Relaxed structures: amorphous Fe68Nb16Si16

A learned potential made each cell by melting and quenching, and DFT then relaxed it at 0 K.

A cell of the glass, with its volume free (Fe68Nb16Si16), relaxed in r2SCAN:
100
Lattice="10.8691 0 0 0 10.8691 0 0 0 10.8691" pbc="T T T"
Fe 9.678 3.041 0.05
Nb 9.246 9.734 0.291
Fe 4.655 10.751 0.444
Fe 4.866 3.967 0.543
Fe 9.97 7.113 0.619
Fe 0.835 9.429 0.623
Fe 7.269 3.42 0.768
Fe 8.276 1.231 0.919
Si 3.262 8.934 0.917
Fe 6.607 5.946 1.032
Fe 0.277 4.763 1.063
Fe 5.597 8.312 1.325
Si 0.743 2.412 1.447
Nb 1.659 6.991 1.407
Fe 2.427 0.543 1.611
Fe 6.636 10.667 1.755
Fe 4.131 6.06 1.919
Fe 8.107 8.017 1.891
Fe 5.056 1.795 2.065
Fe 10.791 0.315 2.225
Nb 3.022 3.375 2.231
Nb 8.692 4.963 2.235
Fe 9.507 2.546 2.498
Fe 10.379 8.769 2.629
Fe 5.848 4.357 2.741
Fe 4.386 10.061 2.76
Fe 7.287 2.143 3.127
Fe 10.381 6.431 3.224
Nb 1.961 9.43 3.232
Fe 8.576 10.609 3.167
Si 1.374 4.991 3.261
Si 7.016 6.563 3.507
Fe 6.536 9.055 3.559
Fe 0.873 2.045 3.731
Si 4.537 7.599 3.704
Fe 2.147 7.125 3.942
Si 5.831 0.516 4.085
Fe 3.638 5.252 4.077
Nb 3.114 1.055 4.371
Fe 10.358 4.048 4.373
Fe 8.726 8.281 4.394
Fe 7.803 3.996 4.51
Si 9.298 1.884 4.788
Nb 5.077 3.049 4.909
Si 0.148 7.862 4.941
Nb 10.786 10.568 4.992
Fe 2.233 3.624 5.064
Fe 5.663 5.594 5.144
Fe 8.739 6.064 5.395
Fe 0.867 5.629 5.493
Nb 4.419 9.503 5.484
Fe 6.317 7.773 5.556
Nb 7.593 10.235 5.8
Fe 1.792 9.131 5.97
Fe 7.379 2.179 6.147
Fe 0.752 2.003 6.236
Nb 3.327 6.836 6.159
Fe 5.279 0.794 6.382
Fe 9.453 3.75 6.653
Si 6.934 4.493 6.738
Fe 9.967 8.868 6.731
Fe 2.476 0.243 6.858
Fe 3.395 2.454 6.853
Fe 4.413 4.697 7.042
Fe 9.345 0.895 7.058
Si 10.266 6.085 7.247
Si 7.919 7.82 7.233
Fe 1.164 7.412 7.544
Nb 1.581 4.363 7.623
Fe 5.687 2.738 7.792
Fe 5.504 6.96 7.802
Fe 6.029 9.354 7.806
Fe 3.222 8.904 7.909
Si 7.074 0.788 8.11
Fe 8.239 5.72 8.181
Nb 0.397 10.262 8.319
Fe 10.631 2.263 8.476
Fe 8.472 9.718 8.482
Nb 4.455 0.509 8.677
Fe 2.018 1.676 8.738
Fe 8.093 3.097 8.71
Fe 3.162 6.381 8.785
Si 10.143 4.432 9.024
Fe 9.902 7.74 9.066
Fe 3.782 3.508 9.173
Nb 6.181 4.803 9.378
Fe 8.941 0.943 9.555
Si 1.705 8.217 9.679
Fe 0.771 6.065 9.819
Fe 4.668 8.769 9.759
Nb 7.24 7.686 9.92
Fe 2.514 10.451 10.027
Fe 1.256 3.357 10.209
Fe 6.734 10.316 10.16
Fe 6.027 1.928 10.27
Fe 8.645 5.373 10.515
Fe 4.704 6.518 10.549
Fe 0.307 0.871 10.614
Si 3.516 1.892 10.826
Si 2.767 5.062 10.852

A cell of the glass, with its volume free (Fe68Nb16Si16), relaxed in r2SCAN:
100
Lattice="10.8847 0 0 0 10.8847 0 0 0 10.8847" pbc="T T T"
Fe 10.448 4.401 0.246
Fe 9.215 7.252 0.229
Fe 1.897 8.77 0.222
Nb 2.623 2.423 0.257
Fe 3.561 10.687 0.632
Fe 5.803 9.868 0.691
Si 8.117 5.109 0.849
Fe 8.212 9.421 0.796
Fe 5.952 3.435 0.905
Fe 8.766 2.77 1.121
Fe 6.77 7.222 1.111
Fe 1.16 0.113 1.224
Fe 4.905 5.629 1.206
Fe 2.232 5.21 1.26
Si 9.755 0.413 1.527
Nb 4.235 8.081 1.564
Fe 7.347 0.618 1.85
Fe 5.049 1.284 1.884
Si 10.708 6.068 1.934
Nb 0.586 2.693 2.139
Nb 10.664 8.756 2.159
Fe 2.35 9.563 2.642
Fe 2.823 1.021 2.651
Nb 3.779 3.585 2.657
Fe 1.804 7.126 2.733
Fe 8.484 7.147 2.68
Si 6.763 9.059 2.743
Fe 6.776 4.982 2.751
Fe 9.371 4.481 3.047
Fe 4.703 10.173 3.109
Si 6.475 2.65 3.15
Fe 8.97 1.74 3.337
Fe 8.764 10.101 3.396
Fe 3.767 5.903 3.474
Fe 1.149 4.757 3.565
Fe 5.839 7.041 3.8
Nb 0.421 0.288 3.872
Fe 10.355 6.871 4.227
Si 3.561 8.175 4.214
Fe 4.508 1.795 4.372
Si 2.15 2.423 4.387
Nb 6.72 0.396 4.588
Fe 10.68 2.844 4.61
Fe 1.278 8.643 4.587
Si 7.993 5.809 4.732
Fe 5.54 4.609 4.805
Fe 7.739 8.232 4.797
Nb 8.155 3.178 5.097
Nb 3.119 10.731 5.139
Fe 9.846 9.116 5.216
Nb 1.941 6.234 5.436
Fe 5.406 9.088 5.365
Fe 9.384 0.688 5.713
Fe 10.163 5.004 5.652
Fe 5.973 2.538 5.989
Fe 4.328 6.643 6.023
Fe 1.026 1.506 6.267
Si 1.256 3.841 6.331
Fe 0.73 10.075 6.387
Fe 6.588 6.794 6.458
Fe 7.614 9.893 6.603
Fe 9.065 6.942 6.722
Fe 0.442 7.672 6.712
Nb 3.525 2.517 6.799
Fe 3.047 8.623 6.794
Fe 10.012 2.905 6.955
Fe 5.185 0.231 7.203
Si 5.157 4.664 7.164
Nb 7.813 4.529 7.407
Fe 7.846 1.443 7.612
Fe 2.855 4.99 7.648
Fe 2.449 0.136 7.658
Fe 5.721 8.665 7.669
Fe 9.552 9.242 7.703
Fe 0.113 5.169 8.025
Si 5.815 2.57 8.247
Nb 10.428 0.615 8.284
Fe 4.778 6.642 8.497
Fe 2.004 7.017 8.508
Fe 1.402 2.594 8.581
Fe 7.744 7.496 8.6
Fe 1.094 9.181 8.663
Si 10.328 7.425 8.907
Fe 3.82 1.287 9.132
Fe 9.699 3.11 9.242
Fe 7.684 9.971 9.175
Nb 3.826 9.366 9.316
Fe 8.971 5.537 9.442
Nb 4.305 4.091 9.752
Si 1.679 4.649 9.816
Si 1.744 0.235 9.879
Fe 7.444 3.359 9.925
Si 6.036 8.172 10.036
Fe 6.525 5.736 10.075
Nb 5.979 1.039 10.27
Fe 8.576 1.01 10.333
Fe 10.37 9.778 10.44
Si 3.268 6.689 10.453
Fe 0.01 1.688 10.678
Fe 0.738 6.714 10.747

A cell of the glass, with its volume free (Fe68Nb16Si16), relaxed in r2SCAN:
100
Lattice="10.8729 0 0 0 10.8729 0 0 0 10.8729" pbc="T T T"
Fe 9.984 0.867 0.073
Si 3.032 3.283 0.147
Fe 3.68 7.775 0.06
Si 5.93 8.709 0.131
Si 7.723 1.813 0.202
Fe 3.732 5.393 0.238
Fe 6.06 6.254 0.31
Fe 5.885 0.221 0.367
Fe 7.484 4.211 0.427
Fe 5.447 2.646 0.607
Fe 10.503 9.489 0.841
Fe 0.805 4.73 1.018
Nb 8.261 7.575 1.034
Nb 1.046 1.976 1.111
Fe 10.812 7.091 1.296
Si 1.846 8.626 1.392
Fe 4.066 9.792 1.527
Fe 8.174 10.709 1.53
Fe 3.644 1.552 1.818
Fe 9.396 4.942 1.801
Fe 9.371 2.41 1.918
Fe 2.527 6.513 2.035
Fe 4.902 4.403 2.159
Fe 6.464 9.279 2.398
Fe 2.615 3.93 2.489
Si 7.171 5.531 2.509
Nb 5.095 7.182 2.515
Fe 1.731 10.644 2.49
Fe 7.082 3.098 2.582
Si 10.294 0.071 2.671
Nb 5.841 0.762 2.904
Si 0.268 3.587 3.003
Fe 8.71 9.029 3.249
Fe 0.803 5.81 3.469
Fe 8.382 1.016 3.628
Si 2.09 1.896 3.644
Si 9.225 6.535 3.634
Nb 0.247 8.409 3.685
Fe 3.545 0.161 3.931
Fe 3.491 5.568 4.027
Nb 2.82 8.343 4.104
Fe 4.288 2.807 4.215
Fe 10.742 1.678 4.389
Nb 8.94 3.794 4.36
Fe 5.166 9.284 4.386
Fe 6.908 7.58 4.465
Nb 6.04 4.799 4.776
Fe 6.766 2.198 4.916
Fe 1.677 3.975 4.883
Fe 1.292 10.64 4.874
Fe 7.289 10.252 5.088
Fe 9.801 10.275 5.105
Si 5.089 0.61 5.532
Fe 8.993 8.032 5.584
Nb 10.663 5.886 5.87
Fe 8.824 1.38 5.987
Fe 8.163 5.667 6.049
Fe 2.193 6.455 5.968
Fe 4.702 7.072 5.951
Fe 3.368 9.897 6.127
Fe 3.705 4.486 6.165
Nb 2.536 1.836 6.307
Fe 10.572 2.973 6.448
Fe 5.224 2.741 6.682
Fe 7.716 3.453 6.848
Nb 0.571 8.748 6.792
Fe 0.115 0.633 6.937
Fe 5.638 9.316 6.923
Fe 6.824 0.912 7.107
Si 7.002 7.361 7.103
Fe 1.553 4.204 7.301
Fe 5.728 5.04 7.424
Fe 3.064 8.15 7.614
Nb 8.584 9.74 7.558
Fe 4.374 0.655 7.787
Fe 9.353 7.03 7.847
Fe 10.081 4.422 8.242
Si 2.099 10.592 8.204
Fe 0.797 6.513 8.272
Nb 3.318 5.838 8.427
Fe 3.695 3.221 8.541
Nb 8.987 1.843 8.605
Nb 7.737 5.332 8.931
Fe 5.377 7.225 8.93
Fe 0.893 1.937 9.004
Fe 6.23 2.361 8.99
Si 6.211 10.541 8.973
Fe 10.706 10.424 9.135
Fe 4.115 9.456 9.344
Fe 7.614 7.996 9.42
Fe 1.3 4.264 9.637
Fe 1.569 8.541 9.598
Si 5.399 4.509 9.744
Fe 10.029 8.197 9.729
Nb 3.696 0.998 10.098
Fe 8.259 10.249 10.112
Si 10.007 5.804 10.295
Fe 9.855 3.382 10.485
Si 1.689 6.449 10.542
Fe 1.706 10.591 10.806

A cell of the glass, with its volume free (Fe68Nb16Si16), relaxed in r2SCAN:
100
Lattice="10.8706 0 0 0 10.8706 0 0 0 10.8706" pbc="T T T"
Fe 1.157 3.758 0.013
Fe 9.217 4.825 0.115
Fe 4.589 0.394 0.154
Fe 2.944 2.144 0.277
Fe 1.544 6.007 0.265
Fe 5.72 6.836 0.35
Fe 5.736 2.578 0.43
Fe 9.923 2.484 0.705
Nb 10.102 7.379 0.938
Nb 7.49 0.71 1.017
Si 1.991 8.207 0.953
Si 4.471 8.763 1.306
Si 0.077 0.525 1.452
Fe 3.61 6.508 1.61
Fe 2.512 10.812 1.597
Fe 7.894 3.581 1.723
Fe 7.522 6.114 1.69
Fe 5.362 4.6 1.897
Si 10.822 4.613 1.899
Fe 9.298 9.962 1.884
Fe 7.172 8.632 1.953
Fe 2.503 4.447 2.083
Fe 5.238 10.72 2.379
Fe 0.773 9.358 2.457
Nb 4.059 2.278 2.585
Nb 1.123 2.38 2.675
Fe 9.179 1.393 2.914
Fe 5.579 7.028 2.93
Fe 6.573 2.129 2.987
Fe 9.327 5.887 3.119
Nb 1.178 6.698 3.084
Fe 3.069 8.617 3.154
Si 9.7 8.377 3.493
Fe 6.827 4.805 3.8
Fe 9.103 3.428 3.915
Nb 7.751 10.45 4
Fe 10.689 10.798 4.029
Fe 2.782 0.098 4.164
Nb 3.93 5.572 4.158
Fe 7.715 7.347 4.234
Fe 0.272 4.51 4.502
Nb 5.223 9.022 4.465
Si 5.334 0.813 4.623
Fe 2.653 3.454 4.6
Si 1.008 8.761 4.709
Fe 5.244 3.286 4.86
Fe 0.617 1.924 5.106
Si 7.415 2.132 5.175
Fe 10.323 6.889 5.188
Si 8.618 5.307 5.328
Fe 3.092 8.185 5.565
Fe 5.994 6.345 5.708
Fe 1.911 5.754 5.78
Fe 9.361 0.987 5.977
Si 7.179 8.781 6.024
Nb 9.663 9.38 6.169
Si 2.753 1.773 6.318
Fe 9.571 3.277 6.319
Fe 1.534 10.438 6.254
Fe 4.085 10.566 6.36
Fe 6.899 4.136 6.537
Fe 6.971 0.155 6.648
Fe 1.256 3.68 6.725
Fe 5.32 1.804 6.986
Fe 10.435 5.342 7.005
Nb 3.998 4.145 7.139
Fe 5.197 8.223 7.095
Nb 0.766 7.61 7.211
Fe 3.54 6.557 7.378
Nb 8.271 6.933 7.361
Fe 0.446 1.416 7.486
Si 7.939 2.236 7.75
Si 2.924 9.067 7.849
Fe 2.785 0.588 8.404
Fe 7.603 9.523 8.377
Fe 5.828 5.755 8.508
Fe 0.73 10.065 8.497
Fe 8.229 4.687 8.587
Fe 1.72 5.32 8.645
Fe 4.987 10.143 8.652
Fe 2.222 2.887 8.77
Fe 6.13 3.433 8.767
Nb 10.425 3.352 8.926
Fe 9.77 8.487 8.98
Nb 9.385 0.401 9.103
Si 6.172 7.927 9.104
Fe 6.615 0.865 9.307
Si 4.44 2.041 9.279
Fe 10.329 6.1 9.307
Fe 1.155 7.896 9.64
Nb 3.684 7.48 9.819
Fe 8.016 6.91 10.149
Fe 0.932 1.192 10.186
Fe 8.043 2.72 10.15
Fe 2.702 9.945 10.208
Nb 3.92 4.583 10.359
Si 6.753 4.753 10.653
Fe 8.44 9.473 10.655
Fe 6.119 9.446 10.782
Fe 0.183 9.693 10.85
